Relaxed structures: P63/mmc Ti3Al(10-10) on C2/c Li3TaO4(001)

4 cells of Ti3Al(10-10) on 3 of Li3TaO4(001), with [1-210] along [1-10]; the film is strained by +4.0% and −3.1% in the plane and −1.0% along its normal. The learned potential PET-MAD placed the film on the substrate, for up to three pairs of terminations. DFT then relaxed up to 6 Å on each side of the interface, with the rest of the substrate held and the rest of the film rigid, and the same atoms of each slab alone.

The interface (24 Al, 90 Li, 120 O, 30 Ta and 72 Ti atoms), relaxed in r2SCAN+rVV10:
336
Lattice="5.9714 0 0 -0.0593 17.914 0 0 0 48" pbc="T T F"
O 3.631 5.465 6.925
O 3.611 11.436 6.925
O 3.591 17.407 6.925
O 0.967 1.978 7
O 0.948 7.949 7
O 0.928 13.92 7
Li 5.227 0.831 7.131
Li 5.207 6.803 7.131
Li 5.188 12.774 7.131
Li 2.076 3.593 7.22
Li 5.08 4.143 7.231
Li 2.057 9.565 7.22
Li 5.06 10.114 7.231
Li 2.037 15.536 7.22
Li 5.04 16.085 7.231
Ta 2.146 0.547 7.42
O 3.642 2.212 7.441
O 0.797 5.197 7.364
Ta 2.126 6.519 7.42
O 3.622 8.183 7.441
O 0.778 11.169 7.364
Ta 2.106 12.49 7.42
O 3.602 14.155 7.441
O 0.758 17.14 7.364
O 2.333 0.769 9.304
Li 0.748 2.277 9.253
Ta 3.948 2.307 9.337
O 5.16 3.726 9.3
O 2.314 6.741 9.304
Li 0.728 8.248 9.253
Ta 3.928 8.278 9.337
O 5.14 9.697 9.3
O 2.294 12.712 9.304
Li 0.708 14.22 9.253
Ta 3.909 14.249 9.337
O 5.12 15.669 9.3
O 5.179 0.869 9.421
Li 0.451 5.229 9.375
O 5.159 6.841 9.421
Li 0.431 11.2 9.375
O 5.139 12.812 9.421
Li 0.412 17.172 9.375
O 2.318 3.642 9.469
Li 3.829 5.285 9.547
O 2.298 9.614 9.469
Li 3.81 11.256 9.547
O 2.278 15.585 9.469
Li 3.79 17.227 9.547
O 3.622 2.334 11.333
O 3.602 8.306 11.333
O 3.582 14.277 11.333
Li 2.15 0.758 11.373
Li 5.468 0.767 11.425
Ta 2.029 3.725 11.43
O 0.794 5.15 11.377
Li 2.13 6.729 11.373
Li 5.449 6.738 11.425
Ta 2.009 9.696 11.43
O 0.774 11.122 11.377
Li 2.11 12.7 11.373
Li 5.429 12.709 11.425
Ta 1.989 15.668 11.43
O 0.754 17.093 11.377
O 0.797 2.309 11.495
Li 5.204 3.742 11.543
O 3.643 5.137 11.534
O 0.777 8.28 11.495
Li 5.184 9.714 11.543
O 3.623 11.109 11.534
O 0.757 14.251 11.495
Li 5.164 15.685 11.543
O 3.603 17.08 11.534
O 5.162 0.693 13.437
Li 3.721 2.259 13.39
O 2.324 3.819 13.395
O 5.142 6.665 13.437
Li 3.701 8.23 13.39
O 2.305 9.79 13.395
O 5.122 12.636 13.437
Li 3.681 14.201 13.39
O 2.285 15.762 13.395
O 2.313 0.696 13.541
Li 0.752 1.988 13.486
Ta 3.718 5.432 13.494
O 2.294 6.667 13.541
Li 0.732 7.959 13.486
Ta 3.698 11.404 13.494
O 2.274 12.639 13.541
Li 0.712 13.93 13.486
Ta 3.678 17.375 13.494
O 5.136 3.837 13.584
Li 0.727 5.316 13.574
O 5.117 9.809 13.584
Li 0.707 11.287 13.574
O 5.097 15.78 13.584
Li 0.688 17.259 13.574
O 0.669 2.297 15.497
Ta 5.217 3.532 15.544
Li 2.236 3.648 15.464
O 3.798 5.127 15.454
O 0.65 8.268 15.497
Ta 5.197 9.503 15.544
Li 2.216 9.62 15.464
O 3.778 11.098 15.454
O 0.63 14.239 15.497
Ta 5.177 15.474 15.544
Li 2.196 15.591 15.464
O 3.758 17.07 15.454
Li 5.233 0.734 15.648
Li 2.231 1.005 15.552
O 3.792 2.3 15.6
O 0.639 5.145 15.643
Li 5.213 6.706 15.648
Li 2.211 6.976 15.552
O 3.773 8.271 15.6
O 0.619 11.116 15.643
Li 5.194 12.677 15.648
Li 2.191 12.948 15.552
O 3.753 14.242 15.6
O 0.599 17.088 15.643
O 5.298 3.829 17.51
Li 3.733 5.22 17.506
O 5.278 9.8 17.51
Li 3.713 11.191 17.506
O 5.258 15.771 17.51
Li 3.693 17.163 17.506
O 2.183 0.684 17.553
Li 3.472 2.25 17.601
Ta 0.935 5.227 17.609
O 2.163 6.656 17.553
Li 3.452 8.221 17.601
Ta 0.916 11.199 17.609
O 2.143 12.627 17.553
Li 3.432 14.193 17.601
Ta 0.896 17.17 17.609
O 5.327 0.669 17.699
Li 0.829 2.236 17.689
O 2.175 3.807 17.656
O 5.307 6.641 17.699
Li 0.809 8.208 17.689
O 2.155 9.779 17.656
O 5.287 12.612 17.699
Li 0.789 14.179 17.689
O 2.135 15.75 17.656
O 3.781 2.169 19.613
Li 5.127 3.74 19.579
O 0.63 5.307 19.57
O 3.761 8.14 19.613
Li 5.108 9.711 19.579
O 0.61 11.278 19.57
O 3.742 14.111 19.613
Li 5.088 15.682 19.579
O 0.59 17.249 19.57
Ta 5.021 0.749 19.66
Li 2.484 3.726 19.668
O 3.774 5.292 19.716
Ta 5.001 6.72 19.66
Li 2.465 9.697 19.668
O 3.754 11.263 19.716
Ta 4.981 12.691 19.66
Li 2.445 15.669 19.668
O 3.734 17.235 19.716
Li 2.223 0.756 19.763
O 0.658 2.147 19.759
Li 2.204 6.727 19.763
O 0.638 8.119 19.759
Li 2.184 12.699 19.763
O 0.619 14.09 19.759
O 5.337 0.841 21.617
O 5.271 6.812 21.63
O 5.268 12.772 21.632
O 2.13 15.591 21.622
Li 0.726 17.22 21.645
Ta 0.747 2.466 21.713
O 2.164 3.686 21.651
Li 3.709 4.977 21.737
Li 0.684 5.251 21.698
Ta 0.703 8.418 21.743
O 2.134 9.64 21.715
Li 0.698 11.22 21.71
Ta 0.686 14.371 21.713
O 5.251 15.617 21.717
Li 3.721 16.929 21.66
O 2.191 0.887 21.782
Li 3.734 2.349 21.774
O 5.279 3.671 21.781
O 2.1 6.801 21.848
O 5.26 9.656 21.833
Li 3.694 10.973 21.774
Li 3.682 14.25 21.806
Li 3.691 8.274 21.863
O 2.112 12.762 21.887
Li 2.272 15.778 23.521
Li 5.239 16.029 23.598
O 3.659 17.252 23.601
Ta 2.362 0.651 23.729
Li 5.294 0.785 23.72
O 0.856 2.155 23.694
Li 5.127 6.624 23.707
O 0.75 8.103 23.708
O 0.739 14.132 23.666
O 0.881 17.253 23.735
Li 5.133 3.837 23.841
O 3.577 5.231 23.771
O 0.733 5.282 23.817
Ta 2.186 6.517 23.797
O 3.66 2.139 23.94
O 3.557 8.02 23.949
Li 5.165 9.875 23.914
O 3.616 11.316 23.892
Ta 2.204 12.572 23.863
Li 5.196 12.649 23.854
O 3.461 14.216 23.904
Li 2.289 3.668 23.957
Li 2.256 9.668 23.984
O 0.78 11.323 23.99
O 5.129 15.781 25.421
Li 4.021 17.291 25.492
Li 0.578 14.325 25.596
Li 0.482 17.187 25.581
Li 0.732 2.322 25.714
Li 3.785 5.065 25.717
Li 0.427 5.296 25.723
Li 0.621 8.218 25.652
O 2.436 0.574 25.803
O 2.191 13.051 25.842
O 5.304 0.741 25.852
O 5.202 3.679 25.942
O 2.042 6.652 25.869
O 5.128 9.497 25.919
Li 0.642 10.966 25.95
O 5.065 13.034 25.928
Ta 3.846 14.509 25.917
O 2.38 3.543 26.013
O 2.249 9.513 26.007
Li 3.797 11.079 25.957
O 4.996 6.584 26.059
Ta 3.702 8.006 26.084
Ta 3.891 2.123 26.24
O 2.343 15.494 27.024
Al 5.241 0.053 27.836
Al 5.258 4.022 27.819
Al 5.221 9.395 27.833
Ti 2.335 17.9 27.781
Ti 2.294 4.008 27.876
Ti 2.151 13.193 27.873
Al 5.198 13.271 27.908
Ti 1.907 6.696 27.993
Ti 2.206 9.358 27.951
Ti 4.667 6.713 28.433
Ti 0.719 15.605 28.496
Ti 3.788 15.575 28.625
Ti 3.789 2.063 28.89
Ti 0.8 2.069 28.963
Ti 0.655 11.275 29.037
Ti 3.703 11.299 29.041
Ti 0.587 4.531 30.16
Ti 3.763 4.539 30.238
Ti 0.583 8.825 30.213
Ti 3.759 8.904 30.302
Ti 0.629 13.464 30.431
Ti 0.621 17.846 30.389
Ti 3.667 17.851 30.423
Ti 3.698 13.425 30.484
Ti 2.208 6.696 31.011
Ti 2.175 15.655 31.103
Al 5.157 15.657 31.137
Al 5.21 2.233 31.239
Ti 2.143 2.26 31.21
Al 5.172 6.691 31.189
Ti 2.183 11.136 31.228
Al 5.175 11.152 31.292
Al 2.197 4.455 32.816
Al 2.182 8.934 32.816
Al 2.167 13.412 32.816
Al 2.153 17.891 32.816
Ti 5.183 4.455 32.866
Ti 5.168 8.933 32.866
Ti 5.153 13.412 32.866
Ti 5.138 17.89 32.866
Ti 0.763 2.219 33.594
Ti 3.639 2.213 33.592
Ti 0.748 6.697 33.594
Ti 3.624 6.692 33.592
Ti 0.734 11.176 33.594
Ti 3.61 11.171 33.592
Ti 3.595 15.649 33.592
Ti 0.719 15.654 33.594
Ti 0.76 4.456 35.331
Ti 3.633 4.455 35.331
Ti 0.745 8.934 35.331
Ti 3.618 8.933 35.331
Ti 0.73 13.413 35.331
Ti 3.603 13.411 35.331
Ti 0.715 17.892 35.331
Ti 3.588 17.89 35.331
Al 2.203 2.215 36.108
Ti 5.188 2.216 36.058
Al 2.188 6.693 36.108
Ti 5.173 6.695 36.058
Al 2.173 11.172 36.108
Ti 5.158 11.173 36.058
Al 2.159 15.65 36.108
Ti 5.143 15.652 36.058
Al 5.183 4.457 37.716
Al 5.168 8.935 37.716
Al 5.153 13.414 37.716
Al 5.138 17.892 37.716
Ti 2.201 4.454 37.792
Ti 2.186 8.932 37.792
Ti 2.171 13.411 37.792
Ti 2.156 17.889 37.792
Ti 0.668 2.219 38.513
Ti 3.731 2.212 38.517
Ti 0.653 6.698 38.513
Ti 3.716 6.691 38.517
Ti 0.638 11.176 38.513
Ti 3.701 11.169 38.517
Ti 3.686 15.648 38.517
Ti 0.623 15.655 38.513
Ti 0.659 4.462 40.188
Ti 3.761 4.451 40.194
Ti 0.644 8.941 40.188
Ti 3.746 8.93 40.194
Ti 0.63 13.419 40.188
Ti 3.732 13.408 40.194
Ti 0.615 17.898 40.188
Ti 3.717 17.887 40.194
Ti 2.206 2.217 40.916
Ti 2.192 6.695 40.916
Ti 2.177 11.174 40.916
Ti 2.162 15.652 40.916
Al 5.197 2.216 41.008
Al 5.183 6.695 41.008
Al 5.168 11.174 41.008
Al 5.153 15.652 41.008

The strained slab of P63/mmc Ti3Al(10-10) alone (24 Al and 72 Ti atoms), relaxed in r2SCAN+rVV10:
96
Lattice="5.9714 0 0 -0.0593 17.914 0 0 0 26.88" pbc="T T F"
Ti 2.134 0.091 6.867
Al 5.109 0.091 6.87
Ti 2.103 4.569 6.868
Al 5.097 4.569 6.87
Ti 2.102 9.048 6.867
Al 5.079 9.048 6.87
Ti 2.077 13.526 6.867
Al 5.067 13.526 6.87
Ti 0.617 2.333 7.676
Ti 3.618 2.326 7.676
Ti 0.602 6.814 7.676
Ti 3.603 6.803 7.677
Ti 0.588 11.29 7.677
Ti 3.588 11.283 7.676
Ti 0.574 15.77 7.677
Ti 3.574 15.76 7.676
Ti 0.594 0.094 9.388
Ti 3.655 0.087 9.388
Ti 0.579 4.572 9.388
Ti 3.641 4.566 9.389
Ti 3.626 9.044 9.388
Ti 0.564 9.051 9.388
Ti 0.549 13.529 9.388
Ti 3.611 13.523 9.389
Ti 2.116 2.33 10.14
Al 5.103 2.33 10.133
Ti 2.101 6.809 10.14
Al 5.088 6.808 10.133
Ti 2.086 11.287 10.14
Al 5.073 11.287 10.133
Ti 2.071 15.765 10.14
Al 5.058 15.765 10.133
Al 2.126 0.091 11.794
Ti 5.112 0.09 11.844
Al 2.112 4.569 11.794
Ti 5.097 4.569 11.844
Al 2.097 9.048 11.794
Ti 5.083 9.047 11.844
Al 2.082 13.526 11.794
Ti 5.068 13.526 11.844
Ti 0.678 2.333 12.572
Ti 3.554 2.327 12.57
Ti 0.663 6.811 12.572
Ti 3.539 6.806 12.57
Ti 0.648 11.29 12.572
Ti 3.524 11.284 12.57
Ti 0.633 15.768 12.572
Ti 3.509 15.763 12.57
Ti 0.689 0.091 14.309
Ti 3.562 0.09 14.309
Ti 0.674 4.57 14.309
Ti 3.547 4.568 14.309
Ti 0.659 9.048 14.309
Ti 3.532 9.047 14.309
Ti 0.644 13.527 14.309
Ti 3.518 13.525 14.309
Ti 5.102 2.33 15.036
Ti 5.088 6.809 15.036
Ti 5.073 11.287 15.036
Ti 5.058 15.766 15.036
Al 2.118 2.329 15.086
Al 2.103 6.807 15.086
Al 2.088 11.286 15.086
Al 2.073 15.764 15.086
Al 5.112 0.092 16.694
Al 5.097 4.571 16.694
Al 5.082 9.049 16.694
Al 5.067 13.527 16.694
Ti 2.13 0.089 16.77
Ti 2.115 4.568 16.77
Ti 2.1 9.046 16.77
Ti 2.086 13.525 16.77
Ti 0.582 2.333 17.49
Ti 3.646 2.326 17.495
Ti 0.567 6.812 17.49
Ti 3.631 6.804 17.495
Ti 0.553 11.29 17.49
Ti 3.616 11.283 17.495
Ti 0.538 15.769 17.49
Ti 3.601 15.761 17.495
Ti 0.589 0.097 19.166
Ti 3.691 0.086 19.172
Ti 0.574 4.576 19.166
Ti 3.676 4.565 19.172
Ti 3.661 9.044 19.172
Ti 0.559 9.055 19.166
Ti 0.544 13.533 19.166
Ti 3.646 13.522 19.172
Ti 2.121 2.331 19.894
Ti 2.106 6.809 19.894
Ti 2.091 11.288 19.894
Ti 2.076 15.766 19.894
Al 5.112 2.33 19.985
Al 5.097 6.809 19.985
Al 5.082 11.287 19.985
Al 5.067 15.766 19.985
